Relaxed crystal structures

Li3SbO4 (P2/c), relaxed in HSE06:
{"group": "P2/c", "cell": {"a": 5.111, "b": 6.081, "c": 5.103, "beta": 108.47}, "sites": [["Sb", "2e", 0, 0.1438, 0.25], ["Li", "2e", 0, 0.6101, 0.25], ["Li", "2f", 0.5, 0.853, 0.25], ["Li", "2f", 0.5, 0.4308, 0.25], ["O", "4g", 0.2219, 0.1013, -0.0062], ["O", "4g", 0.2444, 0.3601, 0.4758]]}

Li4TiO4 (P-43m), relaxed in HSE06:
{"group": "P-43m", "cell": {"a": 4.392}, "sites": [["Ti", "1a", 0, 0, 0], ["Li", "1b", 0.5, 0.5, 0.5], ["Li", "3c", 0, 0.5, 0.5], ["O", "4e", 0.242, 0.242, 0.242]]}

Li2HgO2 (Fddd), relaxed in HSE06:
{"group": "Fddd", "origin": 1, "cell": {"a": 9.427, "b": 7.021, "c": 7.034}, "sites": [["Hg", "8b", 0.5, 0.5, 0.5], ["Li", "16e", 0.1339, 0, 0], ["O", "16f", 0, 0.2138, 0]]}

Li2HgO2 (I4/mmm), relaxed in HSE06:
{"group": "I4/mmm", "cell": {"a": 3.555, "c": 11.196}, "sites": [["Hg", "2a", 0, 0, 0], ["Li", "4d", 0, 0.5, 0.25], ["O", "4e", 0, 0, 0.1749]]}

Li2ZnO2 (Fdd2), relaxed in HSE06:
{"group": "Fdd2", "cell": {"a": 6.727, "b": 6.682, "c": 8.725}, "sites": [["Zn", "8a", 0, 0, 0.385], ["Li", "8a", 0, 0, 0.0945], ["Li", "8a", 0, 0, 0.8243], ["O", "16b", -0.0213, 0.2368, -0.0209]]}

Li2ZnO2 (Fdd2), relaxed in r2SCAN:
{"group": "Fdd2", "cell": {"a": 6.726, "b": 6.684, "c": 8.667}, "sites": [["Zn", "8a", 0, 0, 0.385], ["Li", "8a", 0, 0, 0.0931], ["Li", "8a", 0, 0, 0.8211], ["O", "16b", -0.0211, 0.2366, -0.0228]]}

Li2ZnO2 (I-4), relaxed in HSE06:
{"group": "I-4", "cell": {"a": 4.715, "c": 8.743}, "sites": [["Li", "2a", 0, 0, 0], ["Li", "2c", 0, 0.5, 0.25], ["Li", "4f", 0, 0.5, -0.0258], ["Zn", "4e", 0, 0, 0.2844], ["O", "8g", 0.2161, 0.2479, 0.1274]]}

Li2ZnO2 (C2), relaxed in HSE06:
{"group": "C2", "cell": {"a": 4.734, "b": 13.168, "c": 4.667, "beta": 89.91}, "sites": [["Li", "2a", 0, -0.002, 0], ["Li", "2a", 0, 0.1705, 0], ["Li", "2a", 0, 0.3507, 0], ["Zn", "2a", 0, 0.6426, 0], ["Li", "2a", 0, 0.8326, 0], ["Li", "2b", 0, 0.002, 0.5], ["Li", "2b", 0, 0.1831, 0.5], ["Zn", "2b", 0, 0.4919, 0.5], ["Zn", "2b", 0, 0.8101, 0.5], ["O", "4c", 0.229, 0.0797, 0.257], ["O", "4c", 0.2566, 0.2465, 0.7868], ["O", "4c", 0.2776, 0.4138, 0.2629]]}

Li2ZnO2 (P-4m2), relaxed in HSE06:
{"group": "P-4m2", "cell": {"a": 3.158, "c": 4.742}, "sites": [["Zn", "1a", 0, 0, 0], ["Li", "1d", 0, 0, 0.5], ["Li", "1c", 0.5, 0.5, 0.5], ["O", "2g", 0, 0.5, 0.2677]]}

Li2ZnO2 (Cm), relaxed in HSE06:
{"group": "Cm", "cell": {"a": 5.573, "b": 9.947, "c": 5.533, "beta": 105.93}, "sites": [["Zn", "2a", 0.96, 0, 0.99], ["Zn", "4b", 0.9956, 0.1723, 0.503], ["Li", "2a", 0.2821, 0, 0.7334], ["Li", "2a", 0.55, 0, 0.4611], ["Li", "4b", 0.2709, 0.1591, 0.2132], ["Li", "4b", 0.5385, 0.1675, 0.9567], ["O", "2a", 0.363, 0, 0.0818], ["O", "2a", 0.9033, 0, 0.6232], ["O", "4b", 0.9066, 0.177, 0.1212], ["O", "4b", 0.3713, 0.1561, 0.5842]]}

Li2ZnO2 (Cm), relaxed in HSE06:
{"group": "Cm", "cell": {"a": 10.904, "b": 3.208, "c": 9.41, "beta": 115.39}, "sites": [["Li", "2a", 0.983, 0, 0.992], ["Li", "2a", 0.0062, 0, 0.75], ["Li", "2a", -0.0003, 0, 0.4874], ["Li", "2a", 1.0076, 0, 0.2437], ["Li", "2a", 0.6676, 0, 0.0692], ["Li", "2a", 0.3443, 0, 0.1544], ["Zn", "2a", 0.6891, 0, 0.8204], ["Zn", "2a", 0.7041, 0, 0.337], ["Zn", "2a", 0.3196, 0, 0.64], ["O", "2a", 0.1678, 0, 0.9427], ["O", "2a", 0.5049, 0, 0.6371], ["O", "2a", 0.8436, 0, 0.7746], ["O", "2a", 0.1671, 0, 0.4386], ["O", "2a", 0.5222, 0, 0.1315], ["O", "2a", 0.8412, 0, 0.2608]]}

Li4PbO4 (P-43m), relaxed in HSE06:
{"group": "P-43m", "cell": {"a": 4.57}, "sites": [["Pb", "1a", 0, 0, 0], ["Li", "1b", 0.5, 0.5, 0.5], ["Li", "3c", 0, 0.5, 0.5], ["O", "4e", 0.2618, 0.2618, 0.2618]]}
